Relaxed structures: I-4 Hg2GeSe4(001) on F-43m GaAs(110)

2 cells of Hg2GeSe4(001) on 3 of GaAs(110), with [100] along [001]; the film is strained by +4.6% and −1.4% in the plane and −1.5% along its normal. The learned potential PET-MAD placed the film on the substrate, for up to three pairs of terminations. DFT then relaxed up to 6 Å on each side of the interface, with the rest of the substrate held and the rest of the film rigid, and the same atoms of each slab alone.

The interface (36 As, 36 Ga, 8 Ge, 16 Hg and 32 Se atoms), relaxed in r2SCAN+rVV10:
128
Lattice="0 5.6497 0 -11.9848 0 0 0 0 57.6" pbc="T T F"
As -7.998 1.229 6.549
As -4.003 1.229 6.549
As -0.008 1.229 6.549
Ga -9.995 2.421 7.218
Ga -6 2.421 7.218
Ga -2.005 2.421 7.218
Ga -7.991 0.015 8.702
Ga -3.996 0.015 8.702
Ga -0.001 0.015 8.702
As -9.99 4.246 8.802
As -5.995 4.246 8.802
As -2 4.246 8.802
As -7.991 1.387 10.768
As -3.996 1.387 10.768
As -0.001 1.387 10.768
Ga -9.987 2.811 10.799
Ga -5.992 2.811 10.799
Ga -1.998 2.811 10.799
Ga -7.99 0 12.781
Ga -3.995 0 12.781
Ga 0 0 12.781
As -9.987 4.237 12.781
As -5.992 4.237 12.781
As -1.997 4.237 12.781
As -7.99 1.412 14.779
As -3.995 1.412 14.779
As 0 1.412 14.779
Ga -9.987 2.825 14.779
Ga -5.992 2.825 14.779
Ga -1.997 2.825 14.779
Ga -7.99 0 16.776
Ga -3.995 0 16.776
Ga 0 0 16.776
As -9.987 4.237 16.776
As -5.992 4.237 16.776
As -1.997 4.237 16.776
As -7.99 1.412 18.774
As -3.995 1.412 18.774
As 0 1.412 18.774
Ga -9.987 2.825 18.774
Ga -5.992 2.825 18.774
Ga -1.997 2.825 18.774
Ga -7.99 0 20.771
Ga -3.995 0 20.771
Ga 0 0 20.771
As -9.987 4.237 20.771
As -5.992 4.237 20.771
As -1.997 4.237 20.771
As -7.99 1.412 22.769
As -3.995 1.412 22.769
As 0 1.412 22.769
Ga -9.987 2.825 22.769
Ga -5.992 2.825 22.769
Ga -1.997 2.825 22.769
As -9.963 4.243 24.733
As -2.021 4.241 24.74
Ga -0.002 5.601 24.69
Ga -7.968 0.017 24.805
Ga -4.019 0.013 24.799
As -5.996 4.211 24.848
As 0 1.363 26.618
Ga -10.027 2.832 26.711
Ga -1.948 2.838 26.728
As -3.966 1.443 26.826
As -8.008 1.433 26.857
Ga -5.982 2.836 26.932
Ga -0.027 5.443 28.504
Ga -8.296 5.498 28.731
As -10.091 3.949 28.834
As -1.956 3.975 28.848
Ga -3.704 5.603 28.753
As -5.991 4.561 28.884
Hg -11.934 1.758 30.125
Se -3.28 0.966 31.024
Se -5.678 3.495 31.028
Se -9.03 0.846 31.114
Se -0.219 4.182 31.521
Ge -4.446 5.119 32.362
Ge -10.345 5.102 32.617
Hg -7.492 2.185 32.771
Hg -1.256 2.409 33.175
Se -5.563 0.879 33.995
Se -9.175 3.688 34.145
Se -3.394 3.725 34.069
Se -11.413 0.895 34.276
Hg -1.456 5.114 35.359
Hg -7.354 5.17 35.425
Se -8.925 1.242 36.721
Se -2.933 1.242 36.721
Se -11.879 3.379 36.73
Se -5.886 3.379 36.73
Ge -7.41 2.312 38.214
Ge -1.417 2.312 38.214
Hg -10.399 5.138 38.16
Hg -4.407 5.138 38.16
Se -6.231 0.829 39.666
Se -0.238 0.829 39.666
Se -8.586 3.79 39.671
Se -2.593 3.79 39.671
Hg -10.403 2.306 40.971
Hg -4.41 2.306 40.971
Se -8.883 0.555 42.312
Se -2.89 0.555 42.312
Se -11.922 4.067 42.303
Se -5.929 4.067 42.303
Hg -7.403 2.314 43.742
Hg -1.411 2.314 43.742
Ge -10.406 5.136 43.796
Ge -4.414 5.136 43.796
Se -9.227 3.654 45.247
Se -3.235 3.654 45.247
Se -11.582 0.965 45.253
Se -5.59 0.965 45.253
Hg -7.407 5.131 46.553
Hg -1.414 5.131 46.553
Se -8.964 1.18 47.891
Se -2.883 1.31 47.876
Se -5.936 3.315 47.887
Se -11.839 3.443 47.894
Hg -4.407 5.14 49.033
Ge -7.578 2.346 49.396
Ge -1.246 2.276 49.392
Hg -10.397 5.139 49.589
Se -6.322 0.753 50.803
Se -2.498 3.871 50.801
Se -0.179 0.927 50.914
Se -8.643 3.692 50.926
Hg -4.404 2.308 51.005

The strained slab of I-4 Hg2GeSe4(001) alone (8 Ge, 16 Hg and 32 Se atoms), relaxed in r2SCAN+rVV10:
56
Lattice="0 5.6497 0 -11.9848 0 0 0 0 33.6" pbc="T T F"
Se -2.991 0.574 6.829
Hg -10.401 2.277 6.781
Se -5.835 3.978 6.83
Se -8.773 0.445 7.043
Se -0.045 4.108 7.043
Ge -4.41 5.099 8.299
Hg -1.78 2.071 8.513
Hg -7.018 2.465 8.516
Ge -10.401 5.099 8.541
Se -5.527 0.843 9.949
Se -11.597 0.972 9.915
Se -9.211 3.566 9.908
Se -3.294 3.692 9.937
Hg -7.408 5.096 11.213
Hg -1.416 5.079 11.211
Se -8.927 1.202 12.535
Se -2.934 1.202 12.535
Se -11.88 3.339 12.544
Se -5.888 3.339 12.544
Ge -7.411 2.271 14.028
Ge -1.419 2.271 14.028
Hg -10.4 5.098 13.974
Hg -4.408 5.098 13.974
Se -6.232 0.788 15.479
Se -0.24 0.788 15.479
Se -8.587 3.749 15.485
Se -2.595 3.749 15.485
Hg -10.404 2.265 16.785
Hg -4.412 2.265 16.785
Se -8.884 0.514 18.125
Se -2.891 0.514 18.125
Se -11.923 4.027 18.117
Se -5.93 4.027 18.117
Hg -7.404 2.273 19.556
Hg -1.412 2.273 19.556
Ge -10.407 5.096 19.61
Ge -4.415 5.096 19.61
Se -11.583 0.924 21.066
Se -5.591 0.924 21.066
Se -9.228 3.613 21.061
Se -3.236 3.613 21.061
Hg -7.408 5.09 22.367
Hg -1.415 5.09 22.367
Se -8.965 1.139 23.704
Se -2.884 1.269 23.689
Se -5.938 3.274 23.7
Se -11.84 3.402 23.707
Hg -4.408 5.099 24.846
Ge -1.247 2.235 25.206
Ge -7.579 2.305 25.21
Hg -10.398 5.098 25.403
Se -6.323 0.712 26.617
Se -2.499 3.83 26.615
Se -0.18 0.886 26.728
Se -8.644 3.651 26.74
Hg -4.405 2.267 26.819
